Relaxed structures from a DFT study of Cl at the Σ5 (310)[001] symmetric tilt grain boundary in fcc Ir

They can include metastable forms and reference structures, such as a clean host or a free molecule. Learned potentials proposed many of the starting structures, and made any amorphous part.

A periodic cell (ClIr175), relaxed in r2SCAN with the first 24 atoms held:
176
Lattice="7.69 6.0794 0 -7.69 6.0794 0 0 0 27.5599" pbc="T T T"
Ir -0.961 2.527 0.591
Ir 2.884 2.526 0.591
Ir -0.961 8.606 0.591
Ir 2.884 8.606 0.591
Ir -6.729 6.672 1.089
Ir -2.884 6.672 1.089
Ir 0.961 6.672 1.089
Ir 4.806 6.672 1.089
Ir -4.806 4.866 1.811
Ir -0.961 4.866 1.811
Ir 2.884 4.866 1.811
Ir -0.961 10.945 1.811
Ir -0.961 1.826 25.749
Ir -4.806 7.905 25.749
Ir -0.961 7.905 25.749
Ir 2.884 7.905 25.749
Ir -2.884 3.633 26.471
Ir 0.961 3.632 26.471
Ir -2.884 9.712 26.471
Ir 0.961 9.712 26.471
Ir -4.806 5.566 26.968
Ir -0.961 5.566 26.968
Ir 2.884 5.566 26.968
Ir 6.729 5.566 26.968
Ir -2.882 3.014 2.312
Ir 0.961 3.014 2.311
Ir -2.883 9.094 2.31
Ir 0.962 9.094 2.31
Ir -0.961 1.216 2.912
Ir -4.806 7.298 2.91
Ir -0.961 7.297 2.91
Ir 2.883 7.298 2.909
Ir -6.727 5.442 3.535
Ir -2.885 5.443 3.538
Ir 0.959 5.443 3.537
Ir 4.803 5.443 3.536
Ir -0.963 3.628 4.182
Ir 2.881 3.627 4.181
Ir -0.963 9.709 4.181
Ir 2.882 9.706 4.181
Ir 0.959 1.815 4.745
Ir 4.807 7.894 4.746
Ir -2.883 7.894 4.75
Ir 0.959 7.894 4.751
Ir -4.805 6.061 5.35
Ir 2.88 6.061 5.35
Ir -0.962 6.062 5.354
Ir 6.728 6.059 5.36
Ir -2.885 4.242 5.971
Ir 0.96 4.242 5.971
Ir 4.803 4.244 5.967
Ir 0.961 10.324 5.967
Ir -0.963 2.398 6.59
Ir 2.886 2.401 6.593
Ir -0.964 8.474 6.598
Ir 2.879 8.48 6.593
Ir -6.718 6.688 7.17
Ir -2.884 6.679 7.168
Ir 0.958 6.68 7.169
Ir 4.79 6.687 7.171
Ir -4.808 4.834 7.79
Ir -0.964 4.835 7.794
Ir 2.881 4.835 7.791
Ir -0.962 10.93 7.766
Ir -2.886 3.019 8.406
Ir 0.957 3.018 8.405
Ir -2.881 9.1 8.413
Ir 0.953 9.099 8.414
Ir -0.964 1.196 9.015
Ir -4.808 7.268 9.005
Ir -0.964 7.273 9.045
Ir 2.881 7.268 9.004
Ir -6.733 5.452 9.57
Ir -2.883 5.452 9.584
Ir 0.957 5.452 9.584
Ir 4.807 5.452 9.572
Ir -0.965 3.615 10.225
Ir 2.875 3.63 10.217
Ir -0.963 9.735 10.186
Ir 2.887 9.71 10.218
Ir 0.96 1.775 10.861
Ir -2.879 7.851 10.863
Ir 0.947 7.851 10.864
Ir 4.801 7.856 10.86
Ir -0.965 6.03 11.426
Ir -4.805 6.067 11.447
Ir 2.873 6.067 11.447
Ir 6.724 6.051 11.447
Ir 4.748 4.24 11.922
Ir 1.009 10.319 11.922
Ir -2.887 4.208 11.954
Ir 0.955 4.207 11.953
Ir -0.965 2.412 12.689
Ir 2.91 2.401 12.676
Ir 2.85 8.48 12.676
Ir -2.903 6.523 13.177
Ir 0.976 6.521 13.177
Ir -6.731 6.555 13.189
Ir 4.801 6.554 13.189
Cl -0.966 8.92 13.247
Ir -2.886 3.559 14.365
Ir 0.962 3.559 14.365
Ir -2.907 9.698 14.398
Ir 0.981 9.696 14.397
Ir -4.818 5.491 14.9
Ir -0.964 5.498 14.859
Ir 2.89 5.492 14.902
Ir 6.726 5.575 14.918
Ir 0.962 1.235 15.596
Ir -2.891 7.305 15.571
Ir 0.96 7.304 15.57
Ir 4.798 7.314 15.597
Ir -0.964 3.081 16.099
Ir 2.885 3.077 16.099
Ir 2.877 9.157 16.098
Ir -0.964 9.172 16.185
Ir -2.885 4.877 16.691
Ir 0.956 4.877 16.693
Ir 4.799 4.892 16.734
Ir 0.963 10.972 16.733
Ir -4.813 6.731 17.333
Ir -0.964 6.721 17.311
Ir 2.884 6.73 17.333
Ir 6.726 6.735 17.34
Ir -2.884 2.464 17.973
Ir 0.959 2.464 17.973
Ir -2.884 8.535 17.967
Ir 0.96 8.535 17.966
Ir -4.805 4.268 18.544
Ir -0.963 4.27 18.538
Ir 2.879 4.268 18.545
Ir -0.963 10.358 18.562
Ir -2.886 6.099 19.139
Ir 0.958 6.099 19.14
Ir -6.729 6.104 19.156
Ir 4.802 6.104 19.155
Ir -0.962 1.837 19.772
Ir -4.808 7.915 19.765
Ir -0.962 7.911 19.761
Ir 2.883 7.914 19.765
Ir -2.885 3.675 20.388
Ir 0.959 3.675 20.389
Ir -2.888 9.753 20.393
Ir 0.963 9.753 20.393
Ir -4.805 5.47 20.96
Ir -0.962 5.468 20.959
Ir 2.881 5.47 20.961
Ir 6.728 5.471 20.965
Ir 0.957 1.231 21.592
Ir -2.885 7.308 21.584
Ir 0.96 7.308 21.584
Ir 4.808 7.31 21.592
Ir -0.961 3.046 22.211
Ir 2.882 3.043 22.205
Ir -0.961 9.121 22.203
Ir 2.886 9.123 22.205
Ir -2.884 4.873 22.808
Ir 0.961 4.873 22.808
Ir 4.805 4.872 22.81
Ir 0.961 10.951 22.81
Ir -4.808 6.684 23.375
Ir -0.963 6.683 23.374
Ir 2.883 6.684 23.375
Ir 6.727 6.685 23.379
Ir -2.884 2.417 24.026
Ir 0.961 2.417 24.026
Ir -2.885 8.494 24.022
Ir 0.961 8.493 24.023
Ir -4.804 4.266 24.648
Ir -0.96 4.267 24.649
Ir 2.884 4.266 24.648
Ir -0.96 10.344 24.647
Ir -6.728 6.059 25.246
Ir -2.883 6.061 25.247
Ir 0.962 6.061 25.248
Ir 4.807 6.06 25.246

A periodic cell (ClIr175), relaxed in r2SCAN with the first 24 atoms held:
176
Lattice="7.69 6.0794 0 -7.69 6.0794 0 0 0 27.5599" pbc="T T T"
Ir -0.961 2.527 0.591
Ir 2.884 2.526 0.591
Ir -0.961 8.606 0.591
Ir 2.884 8.606 0.591
Ir -6.729 6.672 1.089
Ir -2.884 6.672 1.089
Ir 0.961 6.672 1.089
Ir 4.806 6.672 1.089
Ir -4.806 4.866 1.811
Ir -0.961 4.866 1.811
Ir 2.884 4.866 1.811
Ir -0.961 10.945 1.811
Ir -0.961 1.826 25.749
Ir -4.806 7.905 25.749
Ir -0.961 7.905 25.749
Ir 2.884 7.905 25.749
Ir -2.884 3.633 26.471
Ir 0.961 3.632 26.471
Ir -2.884 9.712 26.471
Ir 0.961 9.712 26.471
Ir -4.806 5.566 26.968
Ir -0.961 5.566 26.968
Ir 2.884 5.566 26.968
Ir 6.729 5.566 26.968
Ir -2.881 3.021 2.311
Ir 0.963 3.02 2.314
Ir -2.881 9.1 2.315
Ir 0.963 9.1 2.312
Ir -0.959 1.226 2.912
Ir -4.804 7.306 2.912
Ir -0.959 7.305 2.91
Ir 2.887 7.306 2.911
Ir -6.728 5.455 3.535
Ir -2.883 5.455 3.537
Ir 0.964 5.455 3.537
Ir 4.809 5.455 3.535
Ir -0.96 3.644 4.185
Ir 2.885 3.644 4.185
Ir -0.957 9.724 4.18
Ir 2.886 9.723 4.183
Ir 0.965 1.832 4.753
Ir -2.881 7.912 4.752
Ir 0.964 7.912 4.75
Ir 4.81 7.913 4.753
Ir -4.805 6.082 5.354
Ir -0.958 6.082 5.353
Ir 2.893 6.081 5.351
Ir 6.731 6.082 5.351
Ir -2.881 4.268 5.975
Ir 0.964 4.268 5.973
Ir 4.814 4.265 5.982
Ir 0.967 10.347 5.969
Ir -0.959 2.427 6.601
Ir 2.888 2.43 6.598
Ir -0.955 8.512 6.592
Ir 2.892 8.509 6.598
Ir -6.725 6.714 7.17
Ir -2.88 6.708 7.169
Ir 0.968 6.714 7.162
Ir 4.812 6.712 7.173
Ir -4.803 4.873 7.798
Ir -0.959 4.871 7.793
Ir 2.883 4.874 7.8
Ir -0.943 10.956 7.799
Ir -2.881 3.058 8.418
Ir 0.966 3.051 8.411
Ir -2.876 9.149 8.398
Ir 0.968 9.14 8.407
Ir -0.953 1.228 9.018
Ir -4.796 7.303 9.024
Ir -0.952 7.314 9.003
Ir 2.889 7.308 9.01
Ir -6.72 5.501 9.596
Ir -2.884 5.5 9.62
Ir 0.973 5.494 9.574
Ir 4.815 5.513 9.596
Ir -0.959 3.681 10.233
Ir 2.887 3.676 10.229
Ir -0.954 9.765 10.228
Ir 2.881 9.774 10.243
Ir -2.883 7.93 10.798
Ir 0.981 7.921 10.838
Ir 0.968 1.833 10.861
Ir 4.813 7.906 10.86
Ir -0.915 6.078 11.363
Ir 2.895 6.118 11.445
Ir -4.779 6.129 11.462
Ir 6.74 6.119 11.467
Ir -2.893 4.24 11.953
Ir 0.968 4.268 11.974
Ir 4.798 4.255 11.956
Ir 0.946 10.344 11.977
Ir -0.956 2.446 12.684
Ir 2.878 2.519 12.667
Ir 2.886 8.533 12.684
Ir -0.929 8.578 12.662
Ir -6.695 6.618 13.185
Ir 0.999 6.617 13.175
Ir 4.81 6.59 13.193
Cl -2.176 6.737 13.568
Ir -2.883 3.522 14.359
Ir 0.967 3.496 14.375
Ir 0.955 9.588 14.38
Ir -2.91 9.688 14.373
Ir -4.886 5.415 14.919
Ir -0.857 5.351 14.891
Ir 2.86 5.478 14.879
Ir 6.728 5.478 14.872
Ir 0.945 1.181 15.608
Ir -2.998 7.338 15.606
Ir 0.95 7.261 15.606
Ir 4.797 7.26 15.604
Ir -0.98 3.01 16.117
Ir 2.863 3.054 16.121
Ir -0.987 9.124 16.099
Ir 2.882 9.105 16.095
Ir -2.901 4.848 16.678
Ir 0.951 4.824 16.714
Ir 4.795 4.842 16.715
Ir 0.943 10.902 16.707
Ir -4.836 6.678 17.339
Ir -0.973 6.697 17.328
Ir 2.877 6.68 17.338
Ir 6.718 6.677 17.34
Ir -2.893 2.422 17.973
Ir 0.951 2.42 17.983
Ir -2.891 8.499 17.978
Ir 0.95 8.498 17.968
Ir -4.811 4.236 18.541
Ir -0.979 4.238 18.539
Ir -0.967 10.313 18.547
Ir 2.877 4.232 18.553
Ir -2.895 6.067 19.141
Ir 0.949 6.066 19.143
Ir -6.748 6.064 19.159
Ir 4.794 6.067 19.154
Ir -0.972 1.804 19.766
Ir -4.816 7.883 19.77
Ir -0.97 7.883 19.764
Ir 2.876 7.885 19.764
Ir -2.893 3.647 20.39
Ir 0.951 3.646 20.392
Ir -2.893 9.722 20.396
Ir 0.957 9.725 20.389
Ir -4.813 5.442 20.962
Ir -0.969 5.442 20.96
Ir 2.873 5.444 20.961
Ir 6.72 5.44 20.963
Ir 0.953 1.206 21.589
Ir -2.89 7.283 21.587
Ir 0.954 7.286 21.586
Ir 4.797 7.285 21.59
Ir -0.968 3.025 22.207
Ir 2.877 3.025 22.209
Ir -0.967 9.101 22.203
Ir 2.88 9.104 22.207
Ir -2.888 4.855 22.809
Ir 0.955 4.856 22.809
Ir 4.801 4.857 22.813
Ir 0.957 10.934 22.81
Ir -4.811 6.669 23.375
Ir -0.966 6.67 23.376
Ir 2.877 6.67 23.377
Ir 6.723 6.669 23.376
Ir -2.887 2.403 24.023
Ir 0.958 2.404 24.022
Ir -2.887 8.483 24.022
Ir 0.957 8.482 24.021
Ir -4.807 4.257 24.648
Ir -0.963 4.258 24.649
Ir 2.882 4.258 24.649
Ir -0.962 10.337 24.648
Ir -6.729 6.053 25.246
Ir -2.884 6.052 25.247
Ir 0.96 6.054 25.248
Ir 4.806 6.053 25.248

A periodic cell (ClIr175), relaxed in r2SCAN with the first 24 atoms held:
176
Lattice="7.69 6.0794 0 -7.69 6.0794 0 0 0 27.5599" pbc="T T T"
Ir -0.961 2.527 0.591
Ir 2.884 2.526 0.591
Ir -0.961 8.606 0.591
Ir 2.884 8.606 0.591
Ir -6.729 6.672 1.089
Ir -2.884 6.672 1.089
Ir 0.961 6.672 1.089
Ir 4.806 6.672 1.089
Ir -4.806 4.866 1.811
Ir -0.961 4.866 1.811
Ir 2.884 4.866 1.811
Ir -0.961 10.945 1.811
Ir -0.961 1.826 25.749
Ir -4.806 7.905 25.749
Ir -0.961 7.905 25.749
Ir 2.884 7.905 25.749
Ir -2.884 3.633 26.471
Ir 0.961 3.632 26.471
Ir -2.884 9.712 26.471
Ir 0.961 9.712 26.471
Ir -4.806 5.566 26.968
Ir -0.961 5.566 26.968
Ir 2.884 5.566 26.968
Ir 6.729 5.566 26.968
Ir -2.882 3.019 2.312
Ir 0.963 3.022 2.312
Ir -2.882 9.1 2.312
Ir 0.963 9.101 2.312
Ir -0.956 1.226 2.907
Ir -4.805 7.306 2.911
Ir -0.961 7.305 2.91
Ir 2.88 7.305 2.91
Ir -6.729 5.454 3.537
Ir -2.885 5.456 3.534
Ir 0.961 5.454 3.537
Ir 4.806 5.456 3.539
Ir -0.965 3.641 4.18
Ir 2.882 3.644 4.185
Ir -0.962 9.723 4.184
Ir 2.885 9.721 4.18
Ir 0.964 1.83 4.749
Ir 0.96 7.91 4.748
Ir -2.884 7.912 4.751
Ir 4.807 7.908 4.762
Ir -4.803 6.082 5.35
Ir -0.963 6.082 5.351
Ir 2.886 6.081 5.353
Ir 6.728 6.082 5.352
Ir -2.883 4.267 5.963
Ir 0.959 4.268 5.97
Ir 4.806 4.259 5.973
Ir 0.962 10.347 5.968
Ir -0.949 2.433 6.602
Ir 2.884 2.425 6.6
Ir -0.961 8.504 6.597
Ir 2.872 8.513 6.602
Ir -6.73 6.707 7.167
Ir -2.886 6.71 7.17
Ir 0.962 6.705 7.166
Ir 4.807 6.711 7.16
Ir -4.809 4.877 7.792
Ir -0.96 4.875 7.792
Ir 2.887 4.864 7.799
Ir -0.965 10.944 7.798
Ir -2.885 3.076 8.405
Ir 0.953 3.053 8.402
Ir -2.886 9.139 8.445
Ir 0.97 9.132 8.397
Ir -0.971 1.225 8.999
Ir -4.801 7.309 9.02
Ir -0.971 7.304 9.016
Ir 2.885 7.303 9
Ir -6.734 5.499 9.585
Ir -2.884 5.499 9.591
Ir 0.969 5.495 9.588
Ir 4.801 5.484 9.565
Ir -0.956 3.678 10.225
Ir 2.884 3.669 10.238
Ir -0.943 9.733 10.211
Ir 2.88 9.761 10.221
Ir 4.801 7.917 10.818
Ir 0.958 1.826 10.859
Ir -2.886 7.914 10.857
Ir 0.957 7.907 10.854
Ir 6.748 6.138 11.4
Ir 2.86 6.158 11.405
Ir -4.812 6.105 11.458
Ir -0.963 6.1 11.457
Ir -2.886 4.269 11.962
Ir 1.004 4.261 11.958
Ir 0.926 10.341 11.958
Cl 4.99 4.669 12.508
Ir 2.846 2.385 12.668
Ir -0.927 2.511 12.671
Ir -0.92 8.454 12.671
Ir 2.843 8.584 12.667
Ir -6.736 6.584 13.194
Ir -2.887 6.62 13.187
Ir 0.965 6.582 13.192
Ir 4.783 6.812 13.223
Ir -2.889 3.501 14.365
Ir 0.963 3.535 14.374
Ir -2.921 9.521 14.362
Ir 0.95 9.622 14.374
Ir -4.797 5.45 14.873
Ir -0.982 5.452 14.876
Ir 2.864 5.463 14.884
Ir 6.755 5.488 14.911
Ir 0.948 1.192 15.602
Ir -2.891 7.248 15.62
Ir 0.962 7.27 15.595
Ir 4.799 7.271 15.654
Ir -0.964 3.037 16.107
Ir 2.875 3.028 16.118
Ir -0.966 9.107 16.11
Ir 2.874 9.116 16.11
Ir -2.889 4.813 16.704
Ir 0.955 4.836 16.701
Ir 4.801 4.832 16.7
Ir 0.957 10.915 16.704
Ir -4.811 6.683 17.332
Ir -0.965 6.684 17.328
Ir 2.873 6.683 17.339
Ir 6.729 6.687 17.346
Ir -2.887 2.424 17.992
Ir 0.959 2.42 17.978
Ir -2.886 8.499 17.978
Ir 0.956 8.499 17.973
Ir -4.814 4.235 18.544
Ir -0.962 4.236 18.544
Ir 2.878 4.232 18.545
Ir -0.966 10.312 18.544
Ir -2.888 6.063 19.146
Ir 4.801 6.064 19.145
Ir -6.73 6.066 19.153
Ir 0.953 6.066 19.151
Ir -0.963 1.803 19.772
Ir -4.809 7.882 19.767
Ir -0.963 7.882 19.765
Ir 2.877 7.883 19.769
Ir -2.886 3.645 20.396
Ir 0.958 3.647 20.393
Ir -2.888 9.723 20.391
Ir 0.957 9.726 20.393
Ir -4.806 5.441 20.963
Ir -0.965 5.442 20.963
Ir 2.882 5.442 20.963
Ir 6.725 5.442 20.963
Ir 0.959 1.206 21.589
Ir -2.887 7.285 21.588
Ir 0.957 7.285 21.588
Ir 4.803 7.285 21.588
Ir -0.962 3.024 22.209
Ir 2.883 3.023 22.207
Ir -0.963 9.103 22.207
Ir 2.882 9.103 22.207
Ir -2.885 4.856 22.812
Ir 0.96 4.856 22.81
Ir 4.805 4.855 22.809
Ir 0.96 10.935 22.809
Ir -4.809 6.669 23.377
Ir -0.964 6.668 23.377
Ir 2.881 6.669 23.377
Ir 6.726 6.669 23.377
Ir -2.885 2.404 24.024
Ir 0.96 2.404 24.022
Ir -2.885 8.483 24.022
Ir 0.96 8.482 24.022
Ir -4.807 4.258 24.649
Ir -0.96 4.257 24.649
Ir 2.885 4.258 24.649
Ir -0.961 10.337 24.648
Ir -6.728 6.053 25.246
Ir -2.883 6.054 25.249
Ir 0.962 6.054 25.248
Ir 4.807 6.054 25.247

A periodic cell (ClIr176), relaxed in r2SCAN with the first 24 atoms held:
177
Lattice="7.69 6.0794 0 -7.69 6.0794 0 0 0 27.5599" pbc="T T T"
Ir -0.961 2.527 0.591
Ir 2.884 2.526 0.591
Ir -0.961 8.606 0.591
Ir 2.884 8.606 0.591
Ir -6.729 6.672 1.089
Ir -2.884 6.672 1.089
Ir 0.961 6.672 1.089
Ir 4.806 6.672 1.089
Ir -4.806 4.866 1.811
Ir -0.961 4.866 1.811
Ir 2.884 4.866 1.811
Ir -0.961 10.945 1.811
Ir -0.961 1.826 25.749
Ir -4.806 7.905 25.749
Ir -0.961 7.905 25.749
Ir 2.884 7.905 25.749
Ir -2.884 3.633 26.471
Ir 0.961 3.632 26.471
Ir -2.884 9.712 26.471
Ir 0.961 9.712 26.471
Ir -4.806 5.566 26.968
Ir -0.961 5.566 26.968
Ir 2.884 5.566 26.968
Ir 6.729 5.566 26.968
Ir -2.884 3.02 2.303
Ir 0.962 3.018 2.307
Ir -2.884 9.097 2.306
Ir 0.963 9.099 2.303
Ir -0.961 1.223 2.904
Ir -4.806 7.301 2.906
Ir -0.962 7.302 2.904
Ir 2.884 7.3 2.904
Ir 0.957 5.45 3.528
Ir 4.808 5.45 3.527
Ir -6.73 5.45 3.53
Ir -2.886 5.451 3.529
Ir -0.966 3.635 4.172
Ir 2.881 3.636 4.177
Ir -0.961 9.715 4.172
Ir 2.882 9.716 4.169
Ir 0.961 1.824 4.742
Ir -2.886 7.903 4.742
Ir 0.963 7.904 4.732
Ir 4.803 7.905 4.732
Ir -4.807 6.072 5.344
Ir -0.966 6.073 5.34
Ir 2.883 6.072 5.341
Ir 6.731 6.073 5.34
Ir -2.889 4.256 5.958
Ir 0.954 4.257 5.957
Ir 4.81 4.257 5.957
Ir 0.963 10.335 5.957
Ir -0.959 2.419 6.577
Ir 2.882 2.407 6.586
Ir -0.966 8.498 6.576
Ir 2.882 8.496 6.57
Ir -6.73 6.694 7.157
Ir -2.886 6.695 7.158
Ir 0.944 6.706 7.15
Ir 4.82 6.706 7.15
Ir 2.882 4.871 7.737
Ir -4.809 4.857 7.785
Ir -0.973 4.853 7.778
Ir -0.954 10.932 7.777
Ir -2.893 3.042 8.385
Ir 0.96 3.038 8.396
Ir -2.889 9.117 8.397
Ir 0.964 9.122 8.385
Ir -0.961 1.211 8.986
Ir -4.81 7.291 9.034
Ir -0.966 7.291 8.985
Ir 2.88 7.303 8.97
Ir 0.967 5.477 9.531
Ir 4.796 5.478 9.531
Ir -6.714 5.479 9.586
Ir -2.902 5.479 9.586
Ir 2.882 3.671 10.12
Ir -0.973 3.651 10.191
Ir -0.955 9.73 10.191
Ir 2.88 9.729 10.215
Ir 0.958 1.808 10.839
Ir -2.89 7.888 10.839
Ir 0.958 7.877 10.824
Ir 4.803 7.876 10.824
Ir -0.95 6.087 11.401
Ir 6.709 6.086 11.402
Ir 2.879 6.154 11.375
Ir -4.81 6.12 11.472
Ir -2.879 4.207 11.937
Ir 0.888 4.274 11.901
Ir 4.87 4.275 11.902
Ir 0.944 10.287 11.938
Ir -0.963 2.422 12.642
Ir -0.967 8.5 12.642
Ir 2.881 8.524 12.665
Cl 2.879 3.742 12.97
Ir -6.872 6.455 13.188
Ir -2.746 6.452 13.189
Ir 0.953 6.6 13.182
Ir 4.808 6.601 13.183
Ir -4.808 7.772 13.907
Ir -2.896 3.529 14.372
Ir 0.787 3.569 14.421
Ir -2.715 9.646 14.422
Ir 0.97 9.608 14.371
Ir -4.811 5.402 14.879
Ir -0.97 5.477 14.936
Ir 6.731 5.476 14.935
Ir 2.88 5.557 14.917
Ir 0.923 1.204 15.598
Ir -2.857 7.282 15.598
Ir 0.955 7.281 15.613
Ir 4.803 7.281 15.613
Ir 2.881 9.092 16.142
Ir -1.003 3.034 16.16
Ir 2.881 3.092 16.165
Ir -0.926 9.113 16.16
Ir -2.9 4.836 16.725
Ir 0.97 10.916 16.723
Ir 0.952 4.855 16.757
Ir 4.808 4.856 16.756
Ir -4.809 6.697 17.353
Ir -0.959 6.689 17.355
Ir 2.881 6.67 17.358
Ir 6.721 6.69 17.356
Ir -2.892 2.427 17.997
Ir 0.962 2.435 17.992
Ir -2.886 8.513 17.993
Ir 0.967 8.506 17.996
Ir -4.809 4.239 18.559
Ir -0.973 4.247 18.571
Ir 2.881 4.244 18.587
Ir -0.954 10.327 18.571
Ir -6.727 6.075 19.157
Ir -2.892 6.075 19.158
Ir 0.97 6.072 19.188
Ir 4.793 6.072 19.188
Ir -0.96 1.809 19.782
Ir -4.807 7.889 19.781
Ir -0.964 7.888 19.782
Ir 2.883 7.888 19.794
Ir -2.885 3.65 20.405
Ir 0.958 3.653 20.407
Ir -2.883 9.732 20.407
Ir 0.959 9.73 20.404
Ir -4.807 5.444 20.974
Ir -0.965 5.451 20.976
Ir 2.883 5.457 21.001
Ir 6.731 5.451 20.977
Ir 0.961 1.21 21.599
Ir -2.886 7.289 21.599
Ir 0.957 7.295 21.606
Ir 4.808 7.294 21.607
Ir -0.96 3.03 22.22
Ir 2.884 3.026 22.215
Ir -0.962 9.11 22.22
Ir 2.885 9.11 22.225
Ir -2.883 4.859 22.817
Ir 0.962 4.861 22.821
Ir 4.806 4.861 22.821
Ir 0.961 10.939 22.817
Ir -4.808 6.672 23.384
Ir -0.964 6.673 23.385
Ir 2.882 6.676 23.394
Ir 6.728 6.674 23.386
Ir -2.883 2.41 24.035
Ir 0.961 2.406 24.027
Ir -2.884 8.486 24.028
Ir 0.96 8.489 24.034
Ir -4.806 4.261 24.655
Ir -0.961 4.261 24.656
Ir 2.885 4.259 24.655
Ir -0.96 10.339 24.656
Ir -6.727 6.056 25.252
Ir -2.883 6.057 25.252
Ir 0.961 6.056 25.254
Ir 4.808 6.056 25.253

A periodic cell (Ir176), relaxed in r2SCAN with the first 24 atoms held:
176
Lattice="7.69 6.0794 0 -7.69 6.0794 0 0 0 27.5599" pbc="T T T"
Ir -0.961 2.527 0.591
Ir 2.884 2.526 0.591
Ir -0.961 8.606 0.591
Ir 2.884 8.606 0.591
Ir -6.729 6.672 1.089
Ir -2.884 6.672 1.089
Ir 0.961 6.672 1.089
Ir 4.806 6.672 1.089
Ir -4.806 4.866 1.811
Ir -0.961 4.866 1.811
Ir 2.884 4.866 1.811
Ir -0.961 10.945 1.811
Ir -0.961 1.826 25.749
Ir -4.806 7.905 25.749
Ir -0.961 7.905 25.749
Ir 2.884 7.905 25.749
Ir -2.884 3.633 26.471
Ir 0.961 3.632 26.471
Ir -2.884 9.712 26.471
Ir 0.961 9.712 26.471
Ir -4.806 5.566 26.968
Ir -0.961 5.566 26.968
Ir 2.884 5.566 26.968
Ir 6.729 5.566 26.968
Ir -2.884 3.009 2.314
Ir 0.962 3.011 2.312
Ir -2.883 9.09 2.313
Ir 0.963 9.088 2.315
Ir -0.961 1.214 2.911
Ir -4.806 7.293 2.911
Ir -0.962 7.293 2.911
Ir 2.883 7.29 2.918
Ir -6.729 5.437 3.539
Ir -2.887 5.437 3.538
Ir 0.958 5.436 3.539
Ir 4.806 5.436 3.539
Ir -0.964 3.62 4.183
Ir 2.882 3.622 4.185
Ir -0.962 9.699 4.182
Ir 2.882 9.698 4.184
Ir 0.962 1.806 4.752
Ir -2.887 7.885 4.752
Ir 0.959 7.884 4.755
Ir 4.806 7.884 4.755
Ir -0.966 6.05 5.353
Ir 2.883 6.046 5.366
Ir -4.808 6.051 5.354
Ir 6.732 6.05 5.353
Ir -2.887 4.23 5.973
Ir 0.956 4.231 5.974
Ir 4.807 4.23 5.974
Ir 0.96 10.31 5.973
Ir -0.959 2.388 6.594
Ir 2.881 2.382 6.603
Ir -0.967 8.467 6.594
Ir 2.882 8.464 6.599
Ir -6.728 6.665 7.173
Ir -2.889 6.665 7.173
Ir 0.945 6.671 7.178
Ir 4.818 6.671 7.177
Ir -4.808 4.821 7.798
Ir -0.965 4.819 7.798
Ir 2.882 4.824 7.779
Ir -0.962 10.898 7.797
Ir -2.886 3.003 8.408
Ir 0.965 2.998 8.419
Ir -2.894 9.077 8.42
Ir 0.956 9.082 8.408
Ir -0.959 1.17 9.015
Ir -4.81 7.257 9.048
Ir -0.97 7.25 9.014
Ir 2.881 7.25 9.018
Ir -6.723 5.436 9.592
Ir -2.894 5.437 9.592
Ir 0.971 5.422 9.571
Ir 4.792 5.422 9.571
Ir -0.955 3.608 10.22
Ir -0.973 9.688 10.219
Ir 2.88 9.683 10.225
Ir 2.881 3.614 10.258
Ir 0.964 1.761 10.884
Ir -2.895 7.84 10.884
Ir 0.961 7.826 10.853
Ir 4.8 7.825 10.853
Ir -0.939 6.026 11.424
Ir 6.698 6.026 11.425
Ir 2.879 6.017 11.452
Ir -4.81 6.051 11.467
Ir -2.879 4.167 11.93
Ir 0.944 10.247 11.93
Ir 0.95 4.186 11.957
Ir 4.808 4.185 11.959
Ir -0.963 2.377 12.689
Ir -0.967 8.455 12.688
Ir 2.881 8.47 12.685
Ir -6.837 6.437 13.172
Ir -2.781 6.434 13.172
Ir 0.964 6.541 13.188
Ir 4.798 6.542 13.188
Ir -4.808 7.969 13.721
Ir -2.883 3.596 14.36
Ir 0.912 3.672 14.367
Ir -2.839 9.75 14.368
Ir 0.958 9.677 14.36
Ir -4.809 5.514 14.848
Ir -0.969 5.546 14.912
Ir 6.73 5.546 14.911
Ir 2.881 5.571 14.876
Ir 0.965 1.3 15.526
Ir -2.896 7.378 15.525
Ir 0.958 7.343 15.583
Ir 4.802 7.343 15.584
Ir -0.976 3.11 16.106
Ir 2.88 3.159 16.085
Ir -0.953 9.189 16.107
Ir 2.881 9.19 16.091
Ir -2.892 4.909 16.697
Ir 0.959 4.916 16.72
Ir 4.803 4.916 16.719
Ir 0.963 10.988 16.696
Ir 2.881 6.74 17.332
Ir -4.809 6.756 17.318
Ir -0.973 6.759 17.312
Ir 6.736 6.76 17.312
Ir -2.886 2.49 17.961
Ir 0.964 2.487 17.96
Ir -2.888 8.567 17.96
Ir 0.961 8.569 17.96
Ir -4.809 4.295 18.532
Ir -0.967 4.301 18.538
Ir -0.96 10.381 18.538
Ir 2.882 4.292 18.554
Ir -6.727 6.126 19.133
Ir -2.89 6.126 19.133
Ir 0.966 6.125 19.155
Ir 4.797 6.124 19.154
Ir -0.959 1.856 19.754
Ir -4.807 7.936 19.755
Ir -0.965 7.935 19.754
Ir 2.883 7.939 19.759
Ir -2.884 3.693 20.384
Ir 0.959 3.695 20.384
Ir -2.884 9.774 20.384
Ir 0.958 9.773 20.384
Ir -4.807 5.485 20.954
Ir -0.965 5.489 20.953
Ir 2.883 5.495 20.97
Ir 6.73 5.489 20.954
Ir 0.961 1.243 21.581
Ir -2.885 7.324 21.581
Ir 0.956 7.329 21.586
Ir 4.809 7.329 21.585
Ir -0.96 3.06 22.203
Ir 2.884 3.055 22.199
Ir -0.962 9.139 22.203
Ir 2.885 9.136 22.203
Ir -2.884 4.884 22.804
Ir 0.962 4.885 22.805
Ir 4.805 4.885 22.804
Ir 0.961 10.963 22.805
Ir -4.808 6.694 23.371
Ir -0.963 6.695 23.371
Ir 2.882 6.695 23.377
Ir 6.727 6.694 23.372
Ir -2.884 2.425 24.025
Ir 0.961 2.423 24.02
Ir -2.884 8.502 24.02
Ir 0.961 8.505 24.024
Ir -4.806 4.272 24.646
Ir -0.961 4.272 24.648
Ir 2.885 4.27 24.647
Ir -0.96 10.351 24.647
Ir -6.728 6.065 25.244
Ir -2.883 6.065 25.245
Ir 0.962 6.064 25.245
Ir 4.808 6.063 25.245
